Relaxed structures: amorphous Hf oxynitride with 49% N

A learned potential made each cell by melting and quenching, and DFT then relaxed it at 0 K.

A cell of the glass, with its volume free (Hf38N30O31), relaxed in r2SCAN+rVV10:
99
Lattice="10.7347 0 0 0 10.7347 0 0 0 10.7347" pbc="T T T"
O 4.029 0.445 0.106
N 6.312 8.691 0.126
N 1.725 2.5 0.204
N 2.333 5.205 0.317
O 4.631 3.409 0.515
N 7.577 3.417 0.493
O 6.933 0.729 0.666
N 9.755 1.192 0.817
O 10.512 4.358 1.005
Hf 4.786 7.578 1.116
Hf 2.606 9.899 1.061
O 9.586 6.871 1.181
Hf 0.901 6.5 1.292
Hf 8.524 4.951 1.352
Hf 7.824 8.075 1.414
Hf 3.193 4.134 1.777
Hf 0.273 2.367 1.976
O 6.96 5.952 2.219
N 1.308 8.294 2.266
N 1.381 0.455 2.354
N 3.987 6.134 2.391
N 8.697 9.59 2.446
Hf 8.015 0.901 2.456
O 3.826 8.895 2.47
O 6.291 8.328 2.73
Hf 10.725 9.738 2.764
N 1.985 3.026 3.223
N 1.349 5.659 3.21
O 4.253 0.681 3.28
O 7.072 2.658 3.266
O 4.644 3.69 3.332
O 9.27 4.533 3.326
Hf 5.513 5.45 3.63
N 9.654 1.693 3.707
Hf 2.677 7.267 3.658
Hf 2.437 1.172 3.856
N 6.774 0.113 3.97
Hf 5.112 9.5 3.986
Hf 5.514 1.902 4.309
Hf 10.351 5.885 4.509
Hf 8.132 9.149 4.505
N 8.75 7.207 4.56
Hf 8.358 3.347 4.683
Hf 2.58 4.239 4.843
N 10.384 9.647 4.787
O 3.774 5.85 4.997
N 3.27 8.754 5.083
N 6.489 4.737 5.364
O 0.993 7.214 5.437
N 6.204 8.195 5.375
Hf 10.26 0.813 5.628
N 1.591 0.677 5.671
O 4.81 0.113 5.829
N 3.863 2.766 5.778
O 0.933 4.693 5.844
O 9.025 4.987 5.945
Hf 1.46 9.156 6.025
O 6.636 2.17 6.059
Hf 7.425 6.567 6.052
O 9.272 2.459 6.297
O 8.269 10.242 6.367
Hf 4.524 8.147 6.804
Hf 5.473 3.694 6.932
Hf 3.275 1.007 6.987
Hf 6.403 0.277 7.086
Hf 1.072 6.164 7.338
O 5.698 6.494 7.476
O 2.708 9.803 7.602
O 0.146 8.31 7.711
O 10.493 0.251 7.811
Hf 9.046 3.81 7.77
N 2.854 7.178 7.754
O 8.262 7.506 7.794
Hf 9.145 9.56 8.11
N 5.733 9.253 8.171
O 7.093 3.785 8.32
N 5.009 1.351 8.375
O 2.036 4.653 8.368
N 10.18 5.314 8.376
O 2.202 1.755 8.486
O 7.667 0.385 8.83
O 4.496 4.084 8.759
N 9.981 2.704 9.192
Hf 6.544 7.463 9.165
Hf 1.835 8.595 9.185
Hf 3.34 5.941 9.415
Hf 9.539 6.898 9.535
Hf 0.62 1.144 9.679
Hf 3.672 2.249 9.862
Hf 0.733 4.262 9.866
N 0.851 6.844 9.88
O 8.842 8.801 9.955
Hf 5.792 10.485 10.014
Hf 6.186 4.446 10.11
N 7.814 5.982 10.239
Hf 8.357 1.83 10.272
N 5.19 6.248 10.26
N 1.133 10.06 10.391
N 3.262 8.218 10.612

A cell of the glass, with its volume free (Hf38N30O31), relaxed in r2SCAN+rVV10:
99
Lattice="10.8184 0 0 0 10.8184 0 0 0 10.8184" pbc="T T T"
N 0.551 0.606 0.273
N 8.412 2.284 0.436
N 3.3 1.092 0.486
N 0.171 3.276 0.498
N 5.523 3.351 0.479
O 2.66 3.841 0.686
Hf 10.553 9.462 0.673
N 8.686 10.205 0.661
N 4.686 6.282 0.897
Hf 5.959 7.894 0.873
N 8.148 5.054 1.222
O 5.898 0.534 1.26
Hf 1.725 2.077 1.502
N 10.013 7.271 1.73
O 2.06 7.465 1.678
N 4.33 8.897 1.661
Hf 7.817 0.851 1.823
Hf 9.461 3.465 1.78
Hf 4.086 0.06 2.174
Hf 5.716 3.798 2.507
N 7.073 7.782 2.499
O 0.073 9.61 2.744
Hf 3.684 6.891 2.812
O 2.26 0.581 2.98
N 9.735 1.697 3.048
Hf 8.595 6.405 2.964
Hf 0.664 7.702 3.197
N 4.33 2.555 3.339
O 1.531 3.24 3.292
O 4.383 5.106 3.367
N 7.029 2.468 3.455
O 7.818 10.458 3.527
O 9.583 4.441 3.616
Hf 6.275 9.068 3.877
O 6.926 5.26 3.991
Hf 9.841 10.695 3.995
N 4.676 10.608 4.145
N 2.086 6.379 4.278
Hf 3.146 3.857 4.447
N 4.666 7.705 4.405
Hf 10.78 2.77 4.56
N 10.025 7.048 4.601
O 1.928 9.025 4.602
Hf 2.612 0.076 4.943
Hf 5.445 1.594 4.851
Hf 7.793 3.674 4.943
O 7.263 7.955 5.173
N 0.534 0.875 5.35
Hf 5.848 6.332 5.41
Hf 0.66 5.879 5.686
O 9.197 9.877 5.722
O 1.381 3.95 5.781
Hf 3.167 7.867 5.85
N 3.566 2.227 6
O 4.369 5.008 5.99
N 9.487 3.428 6.06
N 6.473 2.844 6.285
Hf 8.974 7.891 6.303
O 6.117 0.111 6.534
O 3.4 9.736 6.607
O 7.384 5.903 6.73
O 1.852 6.841 7.034
O 5.065 7.593 7.031
Hf 10.576 10.693 7.106
O 10.111 6.312 7.245
O 10.8 8.74 7.256
Hf 1.81 2.599 7.411
Hf 4.759 3.582 7.401
Hf 7.241 1.34 7.798
O 7.623 8.446 7.828
Hf 9.336 4.456 7.853
Hf 5.137 9.709 7.886
N 1.091 0.895 8.284
N 9.081 0.395 8.391
N 0.192 3.434 8.537
Hf 6.573 6.76 8.516
N 3.038 3.521 8.734
O 5.888 2.534 8.848
O 8.4 2.876 8.769
O 5.324 5.133 8.803
Hf 0.683 7.538 8.761
O 3.974 0.25 8.857
N 8.058 5.459 9.249
N 6.471 10.781 9.231
Hf 8.213 9.646 9.521
O 4.918 8.241 9.574
Hf 2.15 0.101 9.807
Hf 10.134 1.851 9.799
O 10.778 5.886 9.792
O 2.53 6.156 9.835
N 9.911 8.363 9.819
N 1.753 8.934 9.913
Hf 1.301 4.389 9.992
Hf 5.141 1.283 10.286
Hf 7.337 3.835 10.332
O 7.372 7.725 10.267
Hf 4.176 4.696 10.476
Hf 9.117 6.597 10.715
Hf 3.21 7.804 10.748

A cell of the glass, with its volume free (Hf38N30O31), relaxed in r2SCAN+rVV10:
99
Lattice="10.7857 0 0 0 10.7857 0 0 0 10.7857" pbc="T T T"
Hf 1.843 3.045 0.11
Hf 4.291 5.754 0.122
O 5.665 3.925 0.212
Hf 7.886 0.681 0.725
N 5.663 7.176 0.743
O 1.293 1.082 0.757
Hf 7.574 6.321 0.851
N 3.73 9.695 0.983
N 3.137 4.109 1.221
Hf 9.894 8.615 1.26
N 0.384 3.968 1.392
N 2.967 6.703 1.462
O 9.109 2.366 1.646
Hf 4.68 2.684 1.576
Hf 2.373 10.712 2.073
N 6.531 1.564 2.183
O 8.182 5.001 2.256
Hf 1.729 5.387 2.343
Hf 4.182 8.05 2.305
O 8.709 10.31 2.358
N 0.113 6.93 2.536
O 0.485 9.714 2.544
O 8.211 7.59 2.551
O 5.571 4.054 2.852
Hf 7.515 3.234 3.023
Hf 10.599 2.984 3.09
N 3.492 1.363 3.275
N 5.796 9.593 3.266
Hf 7.179 0.223 3.719
O 0.832 1.39 3.703
Hf 9.306 6.226 3.727
N 2.941 9.144 3.669
Hf 10.137 0.033 3.898
O 1.531 3.946 3.888
N 5.01 6.929 3.872
O 8.834 1.669 4.01
Hf 1.042 8.171 4.001
Hf 6.727 7.965 4.174
O 9.57 4.244 4.265
Hf 4.326 10.572 4.383
Hf 5.507 5.057 4.653
O 2.173 6.595 4.693
Hf 2.579 2.521 4.888
O 7.496 6.179 4.918
O 8.432 9.684 4.859
N 7.025 3.576 4.995
N 10.292 7.26 5.287
N 0.381 9.811 5.296
N 6.049 0.537 5.473
N 4.288 3.478 5.51
Hf 3.811 7.735 5.653
N 6.006 8.269 6.078
Hf 5.959 2.373 6.222
Hf 8.791 3.796 6.225
N 3.814 9.893 6.269
N 4.716 5.978 6.448
Hf 0.925 6.324 6.526
Hf 9.499 8.942 6.455
N 10.081 2.244 6.649
N 2.299 1.59 6.791
O 2.007 4.581 6.761
Hf 1.736 10.285 6.8
N 2.101 8.045 6.993
Hf 5.772 9.958 7.13
N 10.211 4.93 7.15
Hf 3.895 4.371 7.446
O 7.6 2.514 7.488
Hf 6.465 6.743 7.452
O 7.543 4.991 7.648
O 7.788 10.367 7.705
Hf 0.671 3.309 7.827
N 8.554 7.582 7.769
N 10.443 10.112 7.98
Hf 9.135 1.187 8.07
N 5.051 2.677 8.106
O 0.523 6.823 8.615
Hf 3.595 1.389 8.74
O 6.215 8.312 8.733
Hf 9.439 5.983 8.804
O 5.231 5.34 8.927
O 2.216 10.297 8.898
O 4.853 10.567 8.883
O 2.557 3.307 8.981
Hf 1.89 8.147 9.124
Hf 6.683 3.732 9.194
Hf 8.198 9.009 9.343
N 10.603 1.95 9.398
O 0.261 4.417 9.634
O 3.637 7.423 9.651
Hf 0.405 10.779 9.947
O 7.915 2.085 9.997
N 8.24 4.854 10.193
Hf 5.004 9.052 10.326
N 8.908 7.477 10.603
N 9.345 10.269 10.633
Hf 9.621 3.42 10.718
O 0.787 8.837 10.748
O 6.777 9.964 10.724
O 3.678 1.763 10.77

A cell of the glass, with its volume free (Hf38N30O31), relaxed in r2SCAN+rVV10:
99
Lattice="10.8273 0 0 0 10.8273 0 0 0 10.8273" pbc="T T T"
N 0.455 1.548 0.272
O 2.629 9.174 0.362
Hf 10.12 3.375 0.495
Hf 1.65 5.853 0.498
Hf 6.343 7.638 0.521
Hf 7.453 1.641 0.649
N 0.013 7.084 0.585
Hf 4.278 10.445 0.681
N 8.566 4.789 0.992
O 1.103 4.049 1.337
N 10.354 9.849 1.299
N 8.219 7.865 1.532
O 5.69 6.094 1.803
Hf 1.273 8.615 1.779
O 5.372 8.936 1.866
O 9.468 2.2 2.134
Hf 9.581 6.366 2.115
Hf 0.257 0.707 2.298
O 3.564 4.015 2.288
O 7.484 0.066 2.398
N 6.784 2.665 2.431
N 2.211 6.732 2.412
O 4.473 0.633 2.524
Hf 7.022 4.747 2.562
O 1.912 1.831 2.89
Hf 9.019 9.358 2.904
Hf 4.803 2.693 3.101
N 1.634 10.074 3.062
Hf 1.709 3.801 3.247
Hf 4.112 5.982 3.282
O 0.049 5.059 3.416
N 10.322 7.776 3.544
Hf 5.982 9.821 3.56
Hf 8.149 1.663 3.772
N 8.318 5.491 3.98
Hf 2.883 0.39 4.142
N 5.507 4.508 4.104
N 9.661 0.253 4.188
N 7.633 8.837 4.427
Hf 1.121 6.703 4.464
O 4.557 7.409 4.572
N 2.606 5.101 4.661
N 4.039 2.12 4.911
O 0.595 2.949 4.876
N 4.447 10.092 4.882
O 6.847 0.549 4.988
Hf 9.866 4.31 5.097
Hf 8.723 7.206 5.206
N 8.114 3.04 5.431
Hf 6.725 4.69 5.824
O 1.842 8.069 5.842
O 1.862 0.453 6.001
N 10.555 6.039 6.014
Hf 8.398 10.221 5.989
Hf 3.446 3.809 6.051
Hf 3.838 8.487 6.119
Hf 5.209 0.764 6.347
O 9.619 8.688 6.393
Hf 0.242 1.606 6.452
N 7.349 6.483 6.506
O 4.969 4.632 6.924
O 10.178 3.447 7.064
N 9.456 0.686 7.313
O 7.03 9.358 7.305
O 3.954 2.046 7.508
Hf 0.462 8.362 7.473
N 4.389 10.126 7.49
Hf 8.209 2.397 7.617
O 2.352 4.595 7.621
N 4.417 7.282 7.756
O 7.191 4.075 7.89
Hf 2.737 0.379 8.018
N 6.553 1.232 7.985
Hf 0.173 5.113 8.042
Hf 6.517 7.444 8.047
O 2.046 9.316 8.219
N 1.034 1.647 8.387
O 0.885 6.892 8.599
Hf 4.006 5.364 8.74
O 9.285 5.518 8.947
O 10.446 9.469 9.077
Hf 6.746 10.184 9.242
Hf 5.084 2.096 9.394
Hf 3.425 8.319 9.389
Hf 10.19 0.69 9.491
O 6.11 6.004 9.638
N 7.647 8.221 9.683
N 8.93 2.567 9.783
O 3.758 3.635 9.831
Hf 7.705 4.677 9.787
O 0.728 4.274 9.866
N 3.336 0.916 10.004
Hf 1.952 2.496 10.045
N 5.197 8.988 10.108
N 3.193 6.476 10.196
O 8.42 10.771 10.358
O 6.418 3.189 10.513
N 5.881 0.669 10.715
Hf 9.442 8.565 10.653

A cell of the glass, with its volume free (Hf38N30O31), relaxed in r2SCAN+rVV10:
99
Lattice="10.8531 0 0 0 10.8531 0 0 0 10.8531" pbc="T T T"
Hf 8.812 0.962 0.008
N 9.778 9.668 0.032
Hf 0.958 10.166 0.014
O 4.811 0.055 0.371
N 7.593 7.813 0.402
O 7.132 1.962 0.729
Hf 0.528 6.131 0.818
Hf 8.236 5.926 0.883
O 7.433 10.349 0.899
Hf 5.828 3.498 0.986
N 1.795 1.079 1.109
N 4.781 7.826 1.207
N 2.248 9.191 1.289
O 2.471 6.246 1.439
O 10.238 2.179 1.653
Hf 8.814 8.947 1.935
O 7.619 4.255 2.047
Hf 3.354 10.784 1.966
N 10.578 7.649 2.145
O 10.141 5.039 2.152
Hf 6.519 0.683 2.288
O 4.869 2.059 2.281
N 4.946 4.772 2.431
Hf 4.009 6.644 2.795
N 8.036 6.987 2.89
Hf 0.737 1.273 2.981
O 10.346 10.354 2.973
Hf 9.17 3.261 3.098
Hf 1.165 8.87 3.091
N 7.8 1.822 3.333
O 4.994 10.443 3.297
Hf 6.673 5.216 3.609
N 7.673 9.913 3.556
N 2.091 10.662 3.664
O 2.188 2.469 3.814
Hf 4.043 3.399 3.834
Hf 9.887 6.429 3.778
O 2.594 7.665 3.917
N 5.587 6.821 4.33
N 10.285 2.17 4.507
Hf 7.131 8.161 4.503
Hf 8.695 0.585 4.662
O 8.559 4.818 4.66
N 3.201 5.146 4.694
O 0.251 7.91 4.791
N 5.798 3.994 4.995
O 0.337 5.266 4.962
O 4.385 1.721 5.217
Hf 5.377 10.693 5.265
Hf 2.549 0.756 5.449
Hf 1.94 6.519 5.538
O 8.746 7.345 5.456
N 7.053 1.053 5.908
Hf 0.345 3.42 6.019
Hf 4.732 5.616 5.999
N 6.425 9.197 6.2
N 3.727 10.202 6.413
Hf 10.241 8.588 6.49
O 9.105 10.238 6.527
N 1.83 2.224 6.633
Hf 5.853 2.712 6.61
N 3.676 7.291 6.743
O 1.035 10.245 6.683
Hf 8.276 5.719 6.812
O 10.237 2.094 7.328
O 1.071 7.634 7.276
O 1.589 5.043 7.373
N 4.45 4.042 7.452
O 9.887 4.632 7.52
N 6.394 6.351 7.493
Hf 5.455 8.13 7.633
Hf 2.647 8.997 7.631
Hf 7.372 10.752 7.606
N 7.256 3.865 7.708
N 9.411 7.297 7.879
Hf 0.971 1.008 8.047
O 5.448 1.008 8.081
Hf 8.873 2.94 8.507
Hf 0.235 6.11 8.645
Hf 2.787 4.109 8.786
Hf 5.748 4.843 8.916
O 7.023 9.091 8.93
N 8.191 1.06 9.011
O 1.903 10.232 9.13
N 2.293 2.143 9.319
N 4.276 8.698 9.312
Hf 4.233 1.336 9.649
O 3.914 5.755 9.586
Hf 8.845 8.211 9.738
O 10.807 0.993 9.907
O 1.29 7.421 10.015
N 4.78 3.176 10.101
N 1.143 4.614 10.173
O 9.511 3.094 10.344
N 9.708 6.321 10.357
O 6.778 5.015 10.651
Hf 3.293 7.367 10.662
Hf 0.735 2.66 10.81
Hf 5.85 9.05 10.825

A cell of the glass, with its volume free (Hf38N30O31), relaxed in r2SCAN+rVV10:
99
Lattice="10.8578 0 0 0 10.8578 0 0 0 10.8578" pbc="T T T"
O 10.638 8.724 0.041
Hf 3.323 0.078 0.065
Hf 2.401 5.385 0.278
O 10.45 0.259 0.436
O 3.727 3.786 0.534
O 5.452 7.522 0.519
Hf 5.593 2.976 0.589
O 7.487 2.19 0.696
Hf 9.803 6.943 0.81
O 7.917 7.683 0.826
N 2.283 9.28 0.807
O 1.781 1.322 1.167
Hf 8.608 4.017 1.187
Hf 6.624 9.182 1.197
Hf 8.774 0.836 1.43
N 6.575 4.63 1.634
N 4.561 1.39 1.731
Hf 0.458 9.7 1.815
O 3.046 6.637 1.91
O 1.732 4.404 2.119
Hf 2.917 2.63 2.256
N 9.7 5.485 2.349
O 7.353 10.772 2.445
O 10.593 7.964 2.506
Hf 3.29 8.594 2.507
N 9.558 2.586 2.613
N 5.192 9.264 2.879
O 9.996 10.721 3.043
Hf 0.081 4.192 3.339
Hf 5.601 0.516 3.371
N 1.812 9.917 3.477
N 4.079 3.767 3.585
Hf 5.992 4.374 3.568
O 6.692 2.388 3.836
Hf 3.001 5.65 3.756
O 8.068 8.196 3.754
N 1.677 2.399 4.112
Hf 9.732 6.988 4.12
N 5.461 6.134 4.335
O 3.161 7.66 4.324
Hf 0.637 0.623 4.357
Hf 8.591 2.506 4.353
Hf 6.151 8.13 4.402
N 0.902 5.726 4.515
O 4.509 1.209 4.9
N 9.266 4.34 4.865
Hf 8.781 9.862 5.202
N 6.624 10.137 5.171
N 10.549 8.587 5.255
N 9.497 1.029 5.422
Hf 1.916 8.787 5.434
Hf 3.212 2.808 5.479
N 3.331 5.055 5.772
O 1.186 10.778 6.095
N 8.493 7.09 6.186
O 5.625 7.76 6.334
O 6.61 4.45 6.377
O 3.503 9.75 6.411
Hf 1.42 5.442 6.497
Hf 5.08 5.812 6.475
Hf 8.672 5.064 6.624
Hf 5.273 10.85 6.56
N 1.573 7.418 7.007
O 1.912 3.355 7.058
O 3.635 1.454 7.205
Hf 10.357 7.821 7.25
N 8.789 9.977 7.315
Hf 8.88 1.246 7.392
N 6.769 1.313 7.609
N 10.43 5.576 7.597
Hf 7.267 8.18 7.648
Hf 2.257 10.708 7.844
O 8.511 3.362 7.878
O 4.559 4.136 7.903
Hf 6.392 3.28 8.155
N 5.874 9.635 8.235
O 0.556 9.37 8.499
Hf 3.083 2.933 8.691
N 6.189 6.804 8.777
O 10.226 1.024 8.862
O 9.006 8 8.907
N 3.13 9.494 9.198
N 2.275 1.15 9.437
Hf 6.388 0.247 9.525
Hf 10.505 4.809 9.52
Hf 9.612 9.901 9.51
O 5.096 1.972 9.65
Hf 4.775 8.28 9.574
N 1.52 3.804 9.817
O 6.427 4.175 9.933
O 3.213 6.823 9.912
Hf 1.64 8.214 9.892
Hf 0.618 1.882 10.399
N 0.638 6.305 10.545
N 8.794 5.465 10.559
O 9.923 3.125 10.72
Hf 6.798 6.113 10.658
N 7.943 10.403 10.67
N 5.203 10.038 10.829
